Relaxed surfaces of BiSeMgNa3 (Cc)

Miller indices refer to the conventional cell with roughly a = 9.8 Å, b = 9.8 Å, c = 8.4 Å, beta = 125.3°. A slab's termination, or an adsorbate's site, needn't be the most stable one. Unless it was free, the lattice is the bulk crystal's, which may come from another functional.

A (10-1) slab (6 Bi, 6 Mg, 18 Na and 6 Se atoms), relaxed in r2SCAN+rVV10 with the first 12 atoms held:
36
Lattice="8.544 0 0 0 9.8574 0 0 0 24.8074" pbc="T T F"
Na 8.449 1.273 11.422
Na 4.177 3.656 11.422
Mg 8.476 6.171 11.356
Mg 4.204 8.616 11.356
Bi 5.7 6.29 12.244
Bi 1.428 8.496 12.244
Se 5.512 1.048 12.471
Se 1.24 3.881 12.471
Na 2.698 1.298 13.17
Na 6.97 3.631 13.17
Na 2.826 6.087 13.451
Na 7.098 8.699 13.451
Na 2.638 6.186 7.393
Na 6.91 8.6 7.393
Mg 2.945 1.199 7.853
Mg 7.217 3.729 7.853
Bi 0.094 1.297 8.022
Bi 4.366 3.632 8.022
Se 8.411 6.006 8.522
Se 4.139 8.78 8.522
Na 5.53 6.228 9.273
Na 1.258 8.558 9.273
Na 5.792 1.179 9.546
Na 1.52 3.75 9.546
Na 5.536 6.195 15.345
Na 1.264 8.591 15.345
Mg 5.57 1.213 15.425
Mg 1.298 3.716 15.425
Bi 2.795 1.331 16.315
Bi 7.067 3.597 16.315
Se 2.55 6.012 16.303
Se 6.822 8.774 16.303
Na 8.339 6.293 17.193
Na 4.067 8.493 17.193
Na 8.42 1.089 17.435
Na 4.148 3.84 17.435

A (010) slab (6 Bi, 6 Mg, 18 Na and 6 Se atoms), relaxed in r2SCAN+rVV10 with the first 12 atoms held:
36
Lattice="8.3399 0 0 -2.762 8.0853 0 0 0 27.5099" pbc="T T F"
Se 4.26 0.145 12.339
Na -1.232 7.046 12.449
Mg 6.952 1.022 12.532
Na 4.011 3.034 12.589
Na 1.455 5.111 12.564
Bi 6.895 3.936 12.652
Na 2.836 1.069 14.946
Na 2.63 7.076 14.921
Bi 5.514 7.979 14.858
Mg 5.571 5.065 14.977
Na 0.149 3.003 15.061
Se 2.879 4.187 15.171
Na 4.268 3.153 7.295
Na -1.645 7.002 7.499
Bi 1.267 8.032 7.494
Se -1.314 4.159 7.71
Na 6.849 1.302 7.877
Mg 0.978 5.251 8.085
Mg 2.815 1.003 9.916
Bi 2.779 3.949 9.877
Na -0.086 2.989 10.121
Na 5.639 5.117 10.057
Na 2.901 7.101 10.059
Se 0.083 0.123 10.173
Se -1.298 4.165 17.337
Na -1.467 7.032 17.389
Na 7.02 1.074 17.453
Na 4.282 3.058 17.451
Mg 1.434 5.046 17.594
Bi 1.398 7.992 17.633
Mg 2.359 1.208 19.425
Na 5.468 5.345 19.633
Se 0.067 0.117 19.8
Na -0.264 2.96 20.011
Bi 2.648 3.989 20.016
Na 2.887 7.196 20.215

A (021) slab (6 Bi, 6 Mg, 18 Na and 6 Se atoms), relaxed in r2SCAN+rVV10 with the first 12 atoms held:
36
Lattice="8.4527 0 0 -0.2038 9.8206 0 0 0 25.0024" pbc="T T F"
Na 4.781 2.331 11.414
Na 0.325 9.695 11.521
Na 0.725 4.941 11.565
Na 4.814 7.394 11.685
Bi 6.279 4.743 12.448
Se 2.015 7.493 12.394
Se 6.18 0.123 12.693
Bi 1.953 2.285 12.657
Mg 7.641 2.405 13.537
Na 7.57 7.385 13.522
Na 3.347 4.928 13.589
Mg 3.251 9.77 13.553
Na 7.525 7.247 7.34
Na 3.725 0.126 7.463
Na 3.232 4.73 7.535
Na 7.714 2.505 7.6
Bi 0.567 9.713 8.31
Se 5.007 2.64 8.561
Bi 4.676 7.197 8.551
Se 0.446 5.018 8.704
Mg 1.902 7.394 9.358
Na 6.331 0.033 9.519
Na 2.055 2.436 9.522
Mg 6.187 4.877 9.505
Na 1.711 7.354 15.344
Na 6.044 4.737 15.44
Na 2.099 2.297 15.63
Na 6.233 9.754 15.555
Se 7.744 2.514 16.436
Bi 3.347 9.627 16.615
Se 3.122 4.906 16.677
Mg 0.487 4.777 16.966
Bi 7.396 7.12 17.006
Mg 4.534 7.126 17.132
Na 4.96 2.474 17.562
Na 0.431 9.789 17.753

A (22-3) slab (10 Bi, 10 Mg, 30 Na and 10 Se atoms), relaxed in r2SCAN+rVV10 with the first 12 atoms held:
60
Lattice="6.958 0 0 0.1986 19.7264 0 0 0 24.8503" pbc="T T F"
Na 4.463 3.011 12.253
Na 4.606 7.876 12.318
Bi 6.305 15.488 12.31
Bi 6.338 0.563 12.436
Mg 0.966 3.012 12.434
Se 6.008 10.424 12.417
Mg 1.101 17.816 12.424
Na 0.931 7.946 12.455
Na 1.039 12.836 12.496
Na 4.5 17.922 12.517
Se 6.219 5.306 12.598
Na 4.556 12.915 12.59
Na 4.891 3.138 6.179
Bi 6.494 0.694 7.133
Bi 6.528 5.598 7.245
Na 4.4 7.965 7.211
Na 4.634 12.899 7.407
Na 1.018 17.636 7.638
Na 4.767 17.972 7.676
Na 0.74 12.875 7.805
Se 6.095 15.38 7.761
Se 6.156 10.34 7.914
Mg 0.584 8.106 8.102
Mg 0.63 3.086 8.158
Na 4.379 5.298 9.616
Na 4.609 0.89 9.708
Na 1.152 0.388 9.889
Bi 2.795 8.095 9.854
Bi 2.985 12.935 9.93
Na 1.129 15.371 9.907
Mg 4.511 10.465 10.016
Mg 4.619 15.395 9.951
Se 2.929 17.617 10.06
Se 2.396 3.088 10.168
Na 0.929 5.587 10.192
Na 0.986 10.574 10.21
Na 1.018 10.289 14.75
Na 1.299 15.27 14.723
Bi 2.825 3.12 14.82
Na 4.517 0.46 14.928
Na 1.08 0.669 14.907
Mg 4.601 5.44 14.866
Na 0.998 5.533 14.873
Bi 2.977 7.917 14.906
Se 2.669 17.821 14.883
Mg 4.532 10.374 14.972
Se 2.779 12.713 15.009
Na 4.7 15.39 15.018
Mg 0.651 17.813 16.587
Mg 0.679 12.851 16.702
Se 6.08 5.374 17.055
Se 6.293 0.302 17.225
Na 4.666 2.876 17.249
Na 0.799 3.025 17.172
Na 0.842 7.827 17.204
Bi 6.192 10.544 17.333
Na 4.617 7.823 17.487
Na 4.362 13.025 17.589
Bi 6.64 15.384 17.597
Na 4.537 17.811 17.57
